Relaxed structures: P-3m1 TiSe2(0001) on Fd-3m Bi2Ru2O7(111)

13 cells of TiSe2(0001) on 3 of Bi2Ru2O7(111), with [7-5-20] along [1-21]; the film is strained by −1.7% and −1.7% in the plane and +1.6% along its normal. The learned potential PET-MAD placed the film on the substrate, for up to three pairs of terminations. DFT then relaxed up to 6 Å on each side of the interface, with the rest of the substrate held and the rest of the film rigid, and the same atoms of each slab alone.

The interface (24 Bi, 84 O, 24 Ru, 52 Se and 26 Ti atoms), relaxed in r2SCAN+rVV10:
210
Lattice="0 12.5734 0 -10.8889 -6.2867 0 0 0 35.84" pbc="T T F"
O -9.485 1.269 6.934
O -2.226 1.269 6.934
O -5.855 7.555 6.934
O -5.06 1.258 7.006
O -8.69 7.545 7.006
O -1.431 7.545 7.006
O -10.71 -2.193 7.068
O -7.081 4.093 7.068
O -3.451 10.38 7.068
O -7.239 -2.456 7.158
O -10.868 3.831 7.158
O -3.609 3.831 7.158
Bi -10.534 -4.254 7.794
Bi -6.904 2.033 7.794
Bi -3.275 8.319 7.794
Ru -10.755 1.996 7.912
Ru -3.496 1.996 7.912
Ru -7.126 8.282 7.912
Bi -8.986 -1.264 8.027
Bi -5.379 -1.329 8.037
Bi -9.009 4.957 8.037
Bi -5.357 5.022 8.027
Bi -1.75 4.957 8.037
Bi -1.727 11.309 8.027
O -7.099 -0.068 8.739
O -10.729 6.219 8.739
O -3.47 6.219 8.739
O -8.812 -3.348 9.007
O -5.182 2.939 9.007
O -1.553 9.225 9.007
O -5.812 -3.347 9.063
O -10.88 0.505 9.108
O -3.621 0.505 9.108
O -9.442 2.94 9.063
O -2.183 2.94 9.063
O -7.25 6.792 9.108
O -5.064 -1.283 10.449
O -8.694 5.004 10.449
O -1.434 5.004 10.449
O -9.432 -1.268 10.481
O -5.803 5.019 10.481
O -2.173 11.305 10.481
O -7.262 2.451 10.571
O -0.003 2.451 10.571
O -3.632 8.737 10.571
Bi -10.859 -6.13 10.903
Ru -10.882 0 10.946
Ru -3.623 0 10.946
Bi -7.23 0.156 10.903
Ru -7.252 6.287 10.946
Bi -3.6 6.443 10.903
Ru -9.077 -3.136 10.993
Ru -9.095 3.129 10.982
Ru -1.836 3.129 10.982
Ru -5.447 3.15 10.993
Ru -5.465 9.416 10.982
Ru -1.818 9.437 10.993
O -7.267 -2.598 11.412
O -5.139 1.221 11.449
O -3.637 3.689 11.412
O -8.768 7.507 11.449
O -1.509 7.507 11.449
O -0.008 9.975 11.412
O -9.396 1.224 11.472
O -2.137 1.224 11.472
O -5.767 7.511 11.472
O -9.406 -2.974 12.907
O -3.632 -0.397 12.878
O -8.759 3.343 12.911
O -5.772 3.334 12.914
O -1.486 3.294 12.912
O -7.275 5.901 12.881
O -0.007 5.883 12.886
O -5.121 9.58 12.927
O -2.11 9.62 12.915
O -10.858 -6.262 13.238
O -7.233 -0.003 13.285
O -3.617 6.309 13.262
Bi -1.839 1.082 13.839
Bi -10.864 4.147 13.808
Bi -9.003 7.349 13.845
Ru -10.869 -2.108 13.908
Ru -7.252 4.174 13.915
Bi -1.759 7.319 13.925
Bi -5.45 7.391 13.884
Ru -3.617 10.469 13.907
Bi -9.06 1.028 14.025
Bi -5.43 1.06 13.989
Bi -3.651 4.182 13.973
Bi -7.23 -2.095 14.074
O -10.88 -3.856 14.85
O -8.777 5.076 14.843
O -2.097 11.353 14.824
O -9.391 -1.225 14.926
O -5.128 -1.235 14.903
O -10.864 2.13 14.936
O -7.252 2.45 14.925
O -5.737 5.052 14.864
O -1.494 5.056 14.857
O -3.637 8.723 14.863
O -3.597 2.109 14.964
O -7.238 8.376 15.017
O -7.225 -1.653 16.4
O -1.469 0.863 16.43
O -10.881 4.557 16.434
O -3.623 4.624 16.358
O -2.144 7.118 16.418
O -8.712 0.829 16.462
O -5.796 0.846 16.481
O -9.399 7.137 16.491
O -5.031 7.102 16.55
Ru -10.872 -4.134 16.7
Ru -9.04 5.2 16.7
Ru -5.485 5.222 16.741
Ru -1.757 5.213 16.735
Ru -3.607 8.43 16.741
Ru -1.839 11.502 16.664
Ru -9.095 -1.091 16.848
Ru -5.36 -1.049 16.823
Ru -7.26 2.144 16.855
O -2.096 9.625 17.005
O -9.404 -2.987 17.112
O -3.555 -0.359 17.085
Bi -3.403 1.976 17.092
Bi -10.883 2.303 17.066
O -1.49 3.304 17.063
O -8.767 3.353 17.093
O -7.29 5.936 17.061
Bi -7.446 8.223 17.14
O -5.999 3.506 17.153
O -0.002 5.63 17.198
O -4.83 9.771 17.165
Se -8.45 -1.33 19.684
Se -5.095 -0.42 19.708
Se -7.536 2.018 19.673
Se -9.234 -4.746 19.834
Se -1.695 0.597 19.793
Se -10.081 4.486 19.772
Se -4.192 3.072 19.901
Se -0.887 3.999 19.898
Se -6.649 5.441 19.873
Se -3.358 6.388 19.861
Se -0.079 7.34 19.907
Se -5.86 8.76 19.896
Se -2.554 9.745 19.885
Ti -6.476 -1.842 21.312
Ti -3.112 -0.88 21.338
Ti -8.956 0.598 21.314
Ti -5.603 1.53 21.301
Ti -8.083 3.972 21.29
Ti -9.816 -2.774 21.355
Ti -2.242 2.505 21.422
Ti -10.625 6.39 21.392
Ti -7.283 7.352 21.443
Ti -0.571 9.318 21.411
Ti -4.759 4.961 21.485
Ti -1.437 5.898 21.483
Ti -3.914 8.325 21.459
Se -7.004 0.106 22.833
Se -7.85 -3.249 22.895
Se -4.526 -2.273 22.895
Se -10.297 -0.847 22.909
Se -3.68 1.045 22.879
Se -0.276 2.036 22.918
Se -9.469 2.527 22.859
Se -6.188 3.438 22.881
Se -8.679 5.869 22.901
Se -1.152 11.25 22.903
Se -2.806 4.436 22.994
Se -5.33 6.885 22.992
Se -1.955 7.867 22.98
Se -9.22 -4.722 25.96
Se -8.383 -1.337 25.96
Se -5.032 -0.369 25.96
Se -1.682 0.598 25.96
Se -7.545 2.049 25.96
Se -4.195 3.016 25.96
Se -0.844 3.983 25.96
Se -10.058 4.466 25.96
Se -6.708 5.434 25.96
Se -3.357 6.401 25.96
Se -0.007 7.368 25.96
Se -5.87 8.819 25.96
Se -2.519 9.786 25.96
Ti -9.765 -2.789 27.502
Ti -6.415 -1.822 27.502
Ti -3.064 -0.855 27.502
Ti -8.928 0.596 27.502
Ti -5.577 1.563 27.502
Ti -2.227 2.53 27.502
Ti -8.09 3.981 27.502
Ti -4.74 4.948 27.502
Ti -1.389 5.916 27.502
Ti -10.603 6.399 27.502
Ti -7.253 7.366 27.502
Ti -3.902 8.334 27.502
Ti -0.552 9.301 27.502
Se -7.822 -3.273 29.043
Se -4.472 -2.306 29.043
Se -10.335 -0.855 29.043
Se -6.985 0.112 29.043
Se -3.634 1.08 29.043
Se -0.284 2.047 29.043
Se -9.498 2.53 29.043
Se -6.147 3.498 29.043
Se -2.797 4.465 29.043
Se -8.66 5.915 29.043
Se -5.31 6.883 29.043
Se -1.959 7.85 29.043
Se -1.121 11.235 29.043

The strained slab of P-3m1 TiSe2(0001) alone (52 Se and 26 Ti atoms), relaxed in r2SCAN+rVV10:
78
Lattice="0 12.5734 0 -10.8889 -6.2867 0 0 0 22.4" pbc="T T F"
Se -9.178 -4.704 6.521
Se -8.34 -1.319 6.52
Se -4.99 -0.351 6.52
Se -1.639 0.616 6.52
Se -10.853 1.099 6.52
Se -7.503 2.067 6.52
Se -4.152 3.034 6.52
Se -0.802 4.001 6.52
Se -10.015 4.485 6.52
Se -6.665 5.452 6.52
Se -3.314 6.419 6.52
Se -5.828 8.837 6.52
Se -2.477 9.804 6.52
Ti -9.731 -2.765 8.069
Ti -6.38 -1.798 8.069
Ti -3.03 -0.83 8.069
Ti -8.894 0.62 8.069
Ti -5.544 1.587 8.069
Ti -2.193 2.555 8.069
Ti -8.056 4.005 8.069
Ti -4.706 4.972 8.069
Ti -1.355 5.939 8.069
Ti -10.569 6.423 8.069
Ti -7.218 7.391 8.069
Ti -3.868 8.358 8.069
Ti -0.517 9.325 8.069
Se -7.778 -3.25 9.61
Se -4.428 -2.282 9.61
Se -10.29 -0.832 9.609
Se -6.94 0.136 9.61
Se -3.59 1.103 9.61
Se -0.239 2.07 9.61
Se -9.453 2.553 9.61
Se -6.103 3.521 9.61
Se -2.752 4.488 9.61
Se -8.615 5.939 9.61
Se -5.265 6.906 9.61
Se -1.915 7.873 9.61
Se -1.077 11.258 9.61
Se -9.178 -4.699 12.671
Se -8.34 -1.314 12.671
Se -4.99 -0.347 12.671
Se -1.639 0.621 12.671
Se -10.853 1.104 12.671
Se -7.503 2.071 12.671
Se -4.152 3.038 12.671
Se -0.802 4.006 12.671
Se -10.016 4.489 12.671
Se -6.665 5.457 12.671
Se -3.315 6.424 12.671
Se -5.828 8.842 12.671
Se -2.477 9.809 12.671
Ti -9.723 -2.766 14.213
Ti -6.372 -1.799 14.213
Ti -3.022 -0.832 14.213
Ti -8.885 0.619 14.213
Ti -5.535 1.586 14.213
Ti -2.184 2.553 14.213
Ti -8.048 4.004 14.213
Ti -4.697 4.971 14.213
Ti -1.347 5.938 14.213
Ti -10.56 6.422 14.213
Ti -7.21 7.389 14.213
Ti -3.86 8.356 14.213
Ti -0.509 9.323 14.213
Se -7.78 -3.25 15.754
Se -4.43 -2.283 15.754
Se -10.293 -0.832 15.754
Se -6.942 0.135 15.754
Se -3.592 1.102 15.754
Se -0.241 2.07 15.754
Se -9.455 2.553 15.754
Se -6.105 3.52 15.754
Se -2.754 4.487 15.754
Se -8.618 5.938 15.754
Se -5.267 6.905 15.754
Se -1.917 7.873 15.754
Se -1.079 11.258 15.754

The interface (24 Bi, 84 O, 24 Ru, 52 Se and 26 Ti atoms), relaxed in r2SCAN+rVV10:
210
Lattice="0 12.5734 0 -10.8889 -6.2867 0 0 0 35.84" pbc="T T F"
O -9.392 -1.227 6.845
O -2.133 -1.227 6.845
O -5.762 5.059 6.845
O -10.815 -3.689 6.886
O -4.965 -1.233 6.867
Bi -7.486 -0.103 6.885
Bi -0.227 -0.103 6.885
O -7.185 2.598 6.886
O -8.595 5.054 6.867
O -1.335 5.054 6.867
Bi -3.856 6.183 6.885
O -3.555 8.884 6.886
Ru -9.07 -3.117 7.312
Ru -5.323 -3.064 7.251
O -7.223 -2.444 7.298
Ru -10.871 -0.011 7.311
Ru -3.611 -0.012 7.311
O -9.356 1.256 7.31
O -2.097 1.256 7.31
Ru -8.952 3.223 7.251
Ru -5.441 3.17 7.312
Ru -1.693 3.223 7.251
O -10.852 3.843 7.298
O -3.593 3.843 7.298
Ru -7.241 6.275 7.311
O -5.727 7.542 7.31
Ru -1.811 9.456 7.312
O -8.587 -4.955 7.767
O -4.957 1.331 7.767
O -1.327 7.618 7.767
O -7.275 -0.006 8.965
O -0.015 -0.006 8.965
O -3.645 6.281 8.965
O -9.354 -2.949 9.205
O -10.867 -0.338 9.204
O -3.607 -0.338 9.204
O -8.75 3.326 9.158
O -5.725 3.338 9.205
O -1.49 3.326 9.158
O -7.237 5.948 9.204
O -5.12 9.613 9.158
O -2.095 9.624 9.205
Bi -9.049 -5.225 10.028
Bi -5.42 1.062 10.028
Bi -1.79 7.348 10.028
Ru -10.877 -2.087 10.137
Ru -3.618 -2.087 10.137
Ru -7.247 4.2 10.137
Bi -7.208 -1.994 10.303
Bi -8.957 1.068 10.29
Bi -1.698 1.068 10.29
Bi -10.837 4.293 10.303
Bi -3.578 4.293 10.303
Bi -5.328 7.355 10.29
O -7.228 -4.167 10.784
O -10.857 2.12 10.784
O -3.598 2.12 10.784
O -5.121 -1.272 11.178
O -9.376 -1.227 11.18
O -7.293 2.484 11.173
O -0.034 2.484 11.173
O -8.751 5.014 11.178
O -1.491 5.014 11.178
O -5.746 5.059 11.18
O -3.663 8.771 11.173
O -2.116 11.346 11.18
O -7.258 -1.665 12.574
O -1.426 0.822 12.566
O -8.743 0.88 12.604
O -3.586 4.535 12.602
O -5.086 7.175 12.567
O -5.752 0.848 12.682
O -10.864 4.633 12.67
O -9.382 7.142 12.68
O -2.163 7.15 12.753
Ru -9.079 -1.044 13.112
Ru -5.415 -1.046 13.112
Ru -1.815 -1.04 13.107
Ru -7.215 2.096 13.094
Ru -9.029 5.256 13.133
Ru -5.408 5.275 13.133
Ru -1.766 5.258 13.112
Ru -3.606 8.427 13.109
Ru -0.003 2.06 13.153
Bi -7.369 8.232 13.223
Bi -10.888 1.934 13.271
Bi -3.795 2.24 13.282
O -10.863 -0.429 13.354
O -5.745 3.351 13.372
O -7.23 5.932 13.49
O -5.11 -2.941 13.601
O -3.611 -0.456 13.577
O -2.11 9.635 13.622
O -9.427 -2.949 13.682
O -8.699 3.347 13.672
O -1.464 3.348 13.695
O -4.875 5.722 14.841
O -0.093 1.426 14.932
O -7.319 1.562 14.937
O -8.539 -0.925 14.968
O -1.538 -0.881 15.045
O -5.756 -0.796 14.984
O -2.268 5.414 14.983
O -9.283 5.547 15.133
O -3.632 8.162 15.062
O -10.789 1.782 15.436
O -7.426 8.214 15.419
O -3.851 2.434 15.493
Bi -3.6 -0.004 16.03
Bi -8.663 2.996 16.003
Ru -3.703 6.461 16.047
Bi -5.373 9.36 16.045
Bi -1.816 9.53 16.034
Bi -9.095 -2.715 16.09
Ru -7.104 -0.026 16.075
Bi -1.863 3.624 16.087
Ru -0.172 0.039 16.164
O -6.743 3.958 16.442
Bi -7.782 6.361 16.518
O -10.854 -1.417 16.641
O -3.632 -2.061 16.792
O -7.265 -1.71 16.987
O -8.566 0.927 17.044
O -2.251 7.193 16.961
O -5.068 7.355 17.027
O -0.057 10.99 16.96
O -5.653 0.697 17.063
O -1.648 0.734 17.077
O -3.551 4.7 17.074
O -9.629 -5.406 17.222
Bi -10.811 0.547 17.276
Bi -5.073 3.089 17.273
Se -10.121 -2.853 19.91
Se -3.435 -0.906 19.913
Se -0.075 0.046 19.899
Se -2.605 2.457 19.902
Se -8.453 3.894 19.904
Se -1.755 5.819 19.937
Se -7.6 7.31 19.901
Se -4.26 8.271 19.916
Se -0.909 9.226 19.887
Se -6.771 -1.872 19.963
Se -9.253 0.493 20.029
Se -5.981 1.468 20.012
Se -5.129 4.889 19.953
Ti -0.611 1.964 21.442
Ti -9.026 5.848 21.438
Ti -1.47 11.189 21.439
Ti -8.153 -3.333 21.468
Ti -4.801 -2.377 21.47
Ti -10.693 -0.941 21.521
Ti -3.978 1.017 21.488
Ti -9.862 2.458 21.487
Ti -6.516 3.43 21.526
Ti -3.15 4.383 21.481
Ti -5.654 6.835 21.485
Ti -2.317 7.785 21.455
Ti -7.31 0.016 21.578
Se -9.567 -4.799 22.989
Se -2.015 0.525 22.999
Se -4.533 2.951 23.029
Se -1.198 3.884 23.018
Se -10.41 4.406 22.994
Se -7.073 5.385 23.012
Se -3.698 6.333 23.002
Se -0.369 7.305 23.019
Se -6.212 8.748 23.018
Se -2.845 9.72 22.999
Se -8.739 -1.441 23.059
Se -5.343 -0.453 23.054
Se -7.911 1.991 23.055
Se -10.126 -2.851 26.072
Se -6.776 -1.884 26.072
Se -3.425 -0.917 26.072
Se -0.075 0.05 26.072
Se -9.289 0.534 26.072
Se -5.938 1.501 26.072
Se -2.588 2.468 26.072
Se -8.451 3.919 26.072
Se -5.101 4.886 26.072
Se -1.75 5.854 26.072
Se -7.613 7.304 26.072
Se -4.263 8.271 26.072
Se -0.913 9.239 26.072
Ti -8.158 -3.337 27.614
Ti -4.808 -2.369 27.614
Ti -10.671 -0.918 27.614
Ti -7.321 0.049 27.614
Ti -3.97 1.016 27.614
Ti -0.62 1.983 27.614
Ti -9.834 2.467 27.614
Ti -6.483 3.434 27.614
Ti -3.133 4.401 27.614
Ti -8.996 5.852 27.614
Ti -5.646 6.819 27.614
Ti -2.295 7.786 27.614
Ti -1.457 11.171 27.614
Se -9.566 -4.787 29.155
Se -8.728 -1.402 29.155
Se -5.378 -0.435 29.155
Se -2.027 0.532 29.155
Se -7.891 1.983 29.155
Se -4.54 2.95 29.155
Se -1.19 3.917 29.155
Se -10.403 4.401 29.155
Se -7.053 5.368 29.155
Se -3.703 6.335 29.155
Se -0.352 7.303 29.155
Se -6.215 8.753 29.155
Se -2.865 9.72 29.155
